Relaxed structures from a DFT study of these cases:
- Al in place of one Cu atom in the top plane of the Cu(110) surface
- Al in place of one Cu atom 1.2 Å below the Cu(110) surface
- Al in place of one Cu atom 2.5 Å below the Cu(110) surface
- Al in place of one Cu atom 3.7 Å below the Cu(110) surface

They can include metastable forms, forms that only their symmetry keeps from distorting, and reference structures, such as a clean host or a free molecule. Many lattices were held, and may come from another functional. Learned potentials proposed many of the starting structures, and made any amorphous part.

A slab (1 Al and 53 Cu atoms), relaxed in rev-vdW-DF2 with the first 18 atoms held:
54
Lattice="7.6515 0 0 -2.5505 7.2139 0 0 0 23.7" pbc="T T F"
Cu 0 0 5.5
Cu 3.401 1.202 5.5
Cu -0.85 2.405 5.5
Cu 2.551 3.607 5.5
Cu -1.7 4.809 5.5
Cu 1.7 6.012 5.5
Cu 5.526 0.601 6.775
Cu 1.275 1.803 6.775
Cu 4.676 3.006 6.775
Cu 0.425 4.208 6.775
Cu 3.826 5.41 6.775
Cu -0.425 6.613 6.775
Cu 0 0 8.05
Cu 3.401 1.202 8.05
Cu -0.85 2.405 8.05
Cu 2.551 3.607 8.05
Cu -1.7 4.809 8.05
Cu 1.7 6.012 8.05
Cu 5.526 0.603 9.329
Cu 1.275 1.805 9.328
Cu 4.677 3.005 9.324
Cu 0.424 4.209 9.324
Cu 3.826 5.409 9.328
Cu -0.425 6.611 9.329
Cu 0 0 10.588
Cu 3.4 1.201 10.604
Cu -0.85 2.406 10.608
Cu 2.551 3.607 10.607
Cu -1.7 4.808 10.608
Cu 1.701 6.012 10.604
Cu 5.525 0.604 11.885
Cu 1.273 1.805 11.886
Cu 4.675 3.004 11.881
Cu 0.426 4.21 11.881
Cu 3.828 5.409 11.886
Cu -0.424 6.61 11.885
Cu 0 0 13.129
Cu 3.397 1.202 13.15
Cu 1.704 6.011 13.15
Cu -0.851 2.407 13.154
Cu 2.551 3.607 13.152
Cu -1.7 4.806 13.154
Cu 5.523 0.6 14.483
Cu 1.274 1.803 14.485
Cu 4.677 3.005 14.473
Cu 0.424 4.208 14.473
Cu 3.827 5.411 14.485
Cu -0.422 6.613 14.483
Cu 3.397 1.203 15.632
Cu 6.802 2.4 15.649
Cu 2.551 3.607 15.63
Cu -1.701 4.813 15.649
Cu 1.704 6.01 15.632
Al 0 -0.001 15.723

A slab (1 Al and 53 Cu atoms), relaxed in rev-vdW-DF2 with the first 18 atoms held:
54
Lattice="7.6515 0 0 -2.5505 7.2139 0 0 0 23.7" pbc="T T F"
Cu 0 0 5.5
Cu 3.401 1.202 5.5
Cu -0.85 2.405 5.5
Cu 2.551 3.607 5.5
Cu -1.7 4.809 5.5
Cu 1.7 6.012 5.5
Cu 5.526 0.601 6.775
Cu 1.275 1.803 6.775
Cu 4.676 3.006 6.775
Cu 0.425 4.208 6.775
Cu 3.826 5.41 6.775
Cu -0.425 6.613 6.775
Cu 0 0 8.05
Cu 3.401 1.202 8.05
Cu -0.85 2.405 8.05
Cu 2.551 3.607 8.05
Cu -1.7 4.809 8.05
Cu 1.7 6.012 8.05
Cu 5.526 0.601 9.324
Cu 1.275 1.803 9.327
Cu 4.676 3.005 9.325
Cu 0.425 4.208 9.332
Cu 3.826 5.41 9.325
Cu -0.425 6.612 9.327
Cu 0.001 0 10.603
Cu 3.399 1.2 10.603
Cu -0.846 2.406 10.599
Cu 2.549 3.607 10.596
Cu -1.699 4.807 10.597
Cu 1.696 6.01 10.599
Cu 5.527 0.601 11.876
Cu 1.278 1.799 11.882
Cu 4.68 3.003 11.872
Cu 0.425 4.208 11.905
Cu 3.822 5.41 11.871
Cu -0.428 6.614 11.881
Cu 0.004 0.001 13.149
Cu 3.397 1.197 13.15
Cu -0.843 2.399 13.144
Cu 2.551 3.601 13.142
Cu -1.701 4.811 13.142
Cu 1.694 6.015 13.143
Cu 5.526 0.6 14.444
Cu 4.679 2.998 14.442
Cu 3.824 5.413 14.441
Cu 1.28 1.797 14.51
Cu -0.429 6.614 14.509
Al 0.425 4.205 14.583
Cu 3.438 1.211 15.635
Cu 2.609 3.616 15.647
Cu 5.893 4.795 15.647
Cu 1.748 6.035 15.648
Cu 5.064 7.2 15.635
Cu 6.755 2.376 15.651

A slab (1 Al and 53 Cu atoms), relaxed in rev-vdW-DF2 with the first 18 atoms held:
54
Lattice="7.6515 0 0 -2.5505 7.2139 0 0 0 23.7" pbc="T T F"
Cu 0 0 5.5
Cu 3.401 1.202 5.5
Cu -0.85 2.405 5.5
Cu 2.551 3.607 5.5
Cu -1.7 4.809 5.5
Cu 1.7 6.012 5.5
Cu 5.526 0.601 6.775
Cu 1.275 1.803 6.775
Cu 4.676 3.006 6.775
Cu 0.425 4.208 6.775
Cu 3.826 5.41 6.775
Cu -0.425 6.613 6.775
Cu 0 0 8.05
Cu 3.401 1.202 8.05
Cu -0.85 2.405 8.05
Cu 2.551 3.607 8.05
Cu -1.7 4.809 8.05
Cu 1.7 6.012 8.05
Cu 5.526 0.602 9.327
Cu 1.275 1.803 9.325
Cu 4.676 3.003 9.326
Cu 0.425 4.21 9.326
Cu 3.826 5.411 9.324
Cu -0.424 6.612 9.327
Cu 0 -0.001 10.599
Cu 3.397 1.201 10.6
Cu -0.851 2.41 10.603
Cu 2.551 3.606 10.601
Cu 5.952 4.803 10.603
Cu 1.705 6.012 10.6
Cu 5.518 0.604 11.882
Cu 1.279 1.81 11.884
Cu 4.668 3 11.885
Cu 0.434 4.212 11.885
Cu 3.823 5.402 11.885
Cu -0.416 6.609 11.882
Cu 3.4 1.201 13.16
Cu -0.852 2.413 13.155
Cu 2.551 3.606 13.158
Cu -1.696 4.799 13.155
Cu 1.701 6.01 13.16
Al -2.549 7.213 13.163
Cu 5.515 0.605 14.49
Cu 1.282 1.812 14.49
Cu 4.668 3.001 14.48
Cu 0.434 4.211 14.481
Cu 3.82 5.401 14.488
Cu -0.413 6.608 14.491
Cu 0 -0.001 15.645
Cu 3.395 1.2 15.65
Cu -0.849 2.409 15.635
Cu 2.552 3.607 15.649
Cu 5.95 4.804 15.635
Cu 1.708 6.013 15.65

A slab (1 Al and 53 Cu atoms), relaxed in rev-vdW-DF2 with the first 18 atoms held:
54
Lattice="7.6515 0 0 -2.5505 7.2139 0 0 0 23.7" pbc="T T F"
Cu 0 0 5.5
Cu 3.401 1.202 5.5
Cu -0.85 2.405 5.5
Cu 2.551 3.607 5.5
Cu -1.7 4.809 5.5
Cu 1.7 6.012 5.5
Cu 5.526 0.601 6.775
Cu 1.275 1.803 6.775
Cu 4.676 3.006 6.775
Cu 0.425 4.208 6.775
Cu 3.826 5.41 6.775
Cu -0.425 6.613 6.775
Cu 0 0 8.05
Cu 3.401 1.202 8.05
Cu -0.85 2.405 8.05
Cu 2.551 3.607 8.05
Cu -1.7 4.809 8.05
Cu 1.7 6.012 8.05
Cu 5.528 0.601 9.325
Cu 1.275 1.803 9.326
Cu 4.674 3.006 9.325
Cu 0.424 4.212 9.328
Cu 3.826 5.41 9.323
Cu -0.424 6.608 9.328
Cu 3.411 1.2 10.604
Cu 6.791 2.406 10.604
Cu 2.554 3.615 10.604
Cu 5.946 4.806 10.609
Cu 1.706 6.015 10.609
Cu 5.098 7.206 10.604
Cu 5.528 0.6 11.892
Al 1.275 1.803 11.901
Cu 4.674 3.006 11.892
Cu 0.422 4.215 11.893
Cu 3.826 5.41 11.893
Cu -0.422 6.605 11.893
Cu 3.41 1.199 13.17
Cu 6.792 2.407 13.17
Cu 2.555 3.613 13.171
Cu 5.946 4.807 13.162
Cu 1.706 6.014 13.162
Cu 5.097 7.207 13.171
Cu 5.529 0.601 14.489
Cu 1.275 1.803 14.506
Cu 4.673 3.006 14.489
Cu 0.425 4.211 14.488
Cu 3.826 5.41 14.487
Cu -0.425 6.61 14.488
Cu 3.407 1.201 15.648
Cu 6.795 2.406 15.648
Cu 5.95 4.807 15.64
Cu 1.702 6.014 15.64
Cu 2.553 3.611 15.651
Cu 5.098 7.21 15.651
